Trigonal Cu2TiCl6 from first principles

This crystal was derived from Cu2SnCl6 (R3; itself a constructed crystal) by replacing Sn by Ti.

We optimised the atoms and lattice with plane-wave r2SCAN+D3(BJ) in our DFT code, keeping the symmetry. For comparison we relaxed it with the hybrid HSE06+D3(BJ) (our DFT code) and rVV10 (our DFT code).

Computing times, on virtual CPUs of a shared AMD EPYC server
Method | k-points | One run
r2SCAN+D3(BJ) (our DFT code) | 6×6×6 | 1.8 min on 1 CPU
rVV10 (our DFT code) | 6×6×6 | 74 s on 1 CPU
r2SCAN+rVV10 (VASP) | 6×6×6 | not given
mTASK (VASP) | 6×6×6 | not given
HSE06+D3(BJ) (our DFT code) | 6×6×6 | 3.5 min on 6 CPUs
One run is the wall time to compute the 9-atom cell from scratch, at fixed geometry with those k-points, plus any analysis of its bands, orbitals and charges, which differs between methods.

HSE06+D3(BJ) (our DFT code): In tests on layered crystals, this functional made a layer's own lattice about 1% too small, and put the layers about 3% too close.

The crystal is trigonal (R3). Its primitive cell in fractional coordinates:
a, b, c = 6.79, 6.79, 6.79 Å; α, β, γ = 54.72°, 54.72°, 54.72°
Cl 0.3784 0.9879 0.6736
Cl 0.9879 0.6736 0.3784
Cl 0.6736 0.3784 0.9879
Cl 0.8318 0.2165 0.5078
Cl 0.2165 0.5078 0.8318
Cl 0.5078 0.8318 0.2165
Cu 0.0099 0.0099 0.0099
Cu 0.8517 0.8517 0.8517
Ti 0.5983 0.5983 0.5983

Ti has 6 Cl at 2.36 to 2.37 Å.

At 0 K, r2SCAN+D3(BJ) finds no imaginary vibration at the zone centre.

Property | Method and value
Band gap (eV) | r2SCAN+D3(BJ) gives 0.98, HSE06+D3(BJ) gives 2.07, rVV10 gives 0.81
Formation energy (eV/atom) | r2SCAN+D3(BJ) gives −1.296, HSE06+D3(BJ) gives −1.216, rVV10 gives −1.241
Volume per atom (Å³) | r2SCAN+D3(BJ) gives 21.57, HSE06+D3(BJ) gives 21.17, rVV10 gives 22.10
Bulk modulus (GPa) | rVV10 gives 21
Shear modulus (GPa) | rVV10 gives 8
Highest TO phonon at Γ (cm⁻¹) | r2SCAN+D3(BJ) gives 331, HSE06+D3(BJ) gives 341, rVV10 gives 310

In r2SCAN+D3(BJ) the gap is indirect; the valence edge is mainly Cu d and Cl p; the conduction edge is mainly Ti d.